Relaxed structures: P-6m2 WN(10-12) on I4/mmm SrO2(001)

4 cells of WN(10-12) on 5 of SrO2(001), with [14-5-3] along [120]; the film is strained by −1.9% and −2.2% in the plane and +2.2% along its normal. The learned potential PET-MAD placed the film on the substrate, for up to three pairs of terminations. DFT then relaxed up to 6 Å on each side of the interface, with the rest of the substrate held and the rest of the film rigid, and the same atoms of each slab alone.

The interface (40 N, 60 O, 30 Sr and 40 W atoms), relaxed in r2SCAN+rVV10:
170
Lattice="3.5317 7.0633 0 -7.0633 3.5317 0 0 0 46.08" pbc="T T F"
O -3.536 3.525 6.842
O -0.004 3.525 6.842
O -3.536 7.056 6.842
O -0.004 7.056 6.842
O 3.528 7.056 6.842
Sr -1.77 1.759 7.64
Sr -5.301 5.291 7.64
Sr -1.77 5.291 7.64
Sr 1.762 5.291 7.64
Sr -1.77 8.822 7.64
O -3.535 3.525 8.35
O -0.003 3.525 8.35
O -3.535 7.057 8.35
O -0.003 7.057 8.35
O 3.528 7.057 8.35
O -1.775 1.771 10.193
O -5.307 5.303 10.193
O -1.775 5.303 10.193
O 1.756 5.303 10.193
O -1.775 8.835 10.193
Sr -3.536 3.532 10.944
Sr -0.005 3.532 10.944
Sr -3.536 7.064 10.944
Sr -0.005 7.064 10.944
Sr 3.527 7.064 10.944
O -1.766 1.766 11.685
O -5.298 5.298 11.685
O -1.766 5.298 11.685
O 1.766 5.298 11.685
O -1.766 8.829 11.685
O 0 0 13.507
O -3.532 3.532 13.507
O 0 3.532 13.507
O -3.532 7.063 13.507
O 0 7.063 13.507
Sr -1.766 1.766 14.256
Sr -5.298 5.298 14.256
Sr -1.766 5.298 14.256
Sr 1.766 5.298 14.256
Sr -1.766 8.829 14.256
O 0 0 15.005
O -3.532 3.532 15.005
O 0 3.532 15.005
O -3.532 7.063 15.005
O 0 7.063 15.005
O -1.766 1.766 16.827
O -5.298 5.298 16.827
O -1.766 5.298 16.827
O 1.766 5.298 16.827
O -1.766 8.829 16.827
Sr 0 0 17.576
Sr -3.532 3.532 17.576
Sr 0 3.532 17.576
Sr -3.532 7.063 17.576
Sr 0 7.063 17.576
O -1.766 1.766 18.325
O -5.298 5.298 18.325
O -1.766 5.298 18.325
O 1.766 5.298 18.325
O -1.766 8.829 18.325
O 0 0 20.147
O -3.532 3.532 20.147
O 0 3.532 20.147
O -3.532 7.063 20.147
O 0 7.063 20.147
Sr -1.773 5.287 20.649
Sr -1.793 1.774 20.994
Sr -5.299 5.274 20.99
Sr 1.783 5.278 20.987
Sr -1.769 8.823 20.962
O -0.033 0.027 21.622
O -3.455 3.631 21.635
O -0.059 3.593 21.623
O -3.485 6.944 21.623
O -0.07 6.922 21.612
O -1.79 8.752 23.386
O -1.828 1.829 23.539
O 1.741 5.248 23.625
O -5.238 5.264 23.696
Sr 0.104 3.346 23.991
Sr 3.498 7.021 24.002
Sr 0.145 7.148 23.955
Sr -3.58 7.178 24.04
Sr -3.77 3.33 24.146
O -1.23 6.042 25.651
O -0.524 1.917 26.029
O -1.8 9.14 25.952
O -2.705 4.108 26.647
O 2.674 6.041 26.639
O -3.686 6.886 26.66
W -1.936 5.994 27.328
W -2.703 8.543 27.356
W -0.204 0.721 27.548
W -1.053 3.151 27.534
N 0.834 2.425 28.331
N -0.094 5.042 28.287
N -0.87 7.72 28.265
N -5.401 3.361 28.36
W -3.385 3.979 28.647
W 1.916 5.738 28.651
W -4.304 6.59 28.704
W -2.521 1.311 28.766
N -2.547 5.709 29.541
N -3.423 8.374 29.506
N -0.78 0.4 29.569
N -1.675 3.094 29.564
W 0.318 3.748 29.911
W -5.853 4.616 29.949
W -0.569 6.361 29.867
W -1.45 9.032 29.882
N 1.171 5.483 30.75
N -4.123 3.723 30.779
N -5.025 6.374 30.786
N 0.275 8.128 30.829
W -1.261 1.736 31.212
W -2.166 4.387 31.229
W -3.035 7.032 31.204
W -3.927 9.648 31.221
N -0.379 3.507 32.036
N -6.562 4.369 32.044
N -1.26 6.147 32.025
N -2.143 8.793 32.022
W -3.701 2.424 32.474
W 1.622 4.19 32.47
W -4.545 5.027 32.473
W 0.734 6.771 32.452
N -1.933 1.507 33.338
N -2.816 4.156 33.338
N 2.482 5.922 33.338
N -3.699 6.804 33.338
W 0.06 2.168 33.76
W -0.823 4.817 33.76
W -1.706 7.466 33.76
W -2.589 10.115 33.76
N -4.347 2.173 34.605
N 0.95 3.939 34.605
N -5.23 4.822 34.605
N 0.067 6.588 34.605
W -2.343 2.842 35.032
W -3.226 5.491 35.032
W 2.072 7.256 35.032
W -4.109 8.139 35.032
N -0.584 1.957 35.916
N -1.467 4.606 35.916
N -2.349 7.255 35.916
N -3.232 9.903 35.916
W -4.801 3.495 36.255
W 0.496 5.261 36.255
W -5.684 6.144 36.255
W -0.387 7.91 36.255
N -3.022 2.617 37.053
N -3.905 5.266 37.053
N 1.393 7.032 37.053
N -4.788 7.914 37.053
W -0.119 0.643 37.615
W -1.002 3.292 37.615
W -1.885 5.94 37.615
W -2.768 8.589 37.615
N 0.744 2.402 38.248
N -5.436 3.285 38.248
N -0.139 5.05 38.248
N -1.022 7.699 38.248
W -3.498 3.934 38.693
W 1.799 5.7 38.693
W -4.381 6.583 38.693
W 0.916 8.349 38.693
N -1.962 2.975 39.431
N -2.845 5.624 39.431
N 2.453 7.39 39.431
N -3.728 8.273 39.431

The strained slab of P-6m2 WN(10-12) alone (40 N and 40 W atoms), relaxed in r2SCAN+rVV10:
80
Lattice="3.5317 7.0633 0 -7.0633 3.5317 0 0 0 25.6" pbc="T T F"
W -0.189 0.533 6.862
W -1.071 3.182 6.862
W -1.954 5.83 6.862
W -2.837 8.479 6.862
N 0.807 2.334 7.567
N -5.373 3.217 7.567
N -0.076 4.983 7.567
N -0.958 7.632 7.567
W -3.462 3.853 7.938
W 1.835 5.619 7.938
W -4.345 6.502 7.938
W 0.953 8.268 7.938
N -1.752 2.952 8.794
N -2.635 5.601 8.794
N 2.662 7.367 8.794
N -3.518 8.249 8.794
W 0.279 3.63 9.207
W -5.901 4.513 9.207
W -0.604 6.279 9.207
W -1.487 8.927 9.207
N -4.151 3.625 10.09
N 1.146 5.39 10.09
N -5.034 6.273 10.091
N 0.263 8.039 10.091
W -1.294 1.633 10.493
W -2.177 4.282 10.493
W -3.06 6.931 10.493
W -3.942 9.58 10.493
N -0.404 3.402 11.287
N -6.584 4.284 11.287
N -1.287 6.05 11.287
N -2.169 8.699 11.287
W -3.711 2.301 11.778
W 1.586 4.066 11.778
W -4.594 4.949 11.778
W 0.703 6.715 11.778
N -1.945 1.418 12.621
N -2.828 4.067 12.621
N 2.47 5.833 12.621
N -3.711 6.716 12.621
W 0.047 2.08 13.043
W -0.836 4.728 13.043
W -1.718 7.377 13.043
W -2.601 10.026 13.043
N 0.938 3.85 13.888
N -5.242 4.733 13.888
N 0.055 6.499 13.888
N -0.828 9.147 13.888
W -2.355 2.753 14.315
W -3.238 5.402 14.315
W 2.06 7.168 14.315
W -4.121 8.05 14.315
N -0.596 1.868 15.199
N -1.479 4.517 15.199
N -2.362 7.166 15.199
N -3.245 9.814 15.199
W -4.813 3.406 15.538
W 0.484 5.172 15.538
W -5.696 6.055 15.538
W -0.399 7.821 15.538
N -3.034 2.528 16.336
N -3.917 5.177 16.336
N 1.38 6.943 16.336
N -4.8 7.826 16.336
W -0.131 0.554 16.898
W -1.014 3.203 16.898
W -1.897 5.851 16.898
W -2.78 8.5 16.898
N 0.732 2.313 17.531
N -5.448 3.196 17.531
N -0.151 4.962 17.531
N -1.034 7.61 17.531
W -3.511 3.846 17.976
W 1.787 5.612 17.976
W -4.394 6.494 17.976
W 0.904 8.26 17.976
N -1.974 2.886 18.714
N -2.857 5.535 18.714
N 2.44 7.301 18.714
N -3.74 8.184 18.714
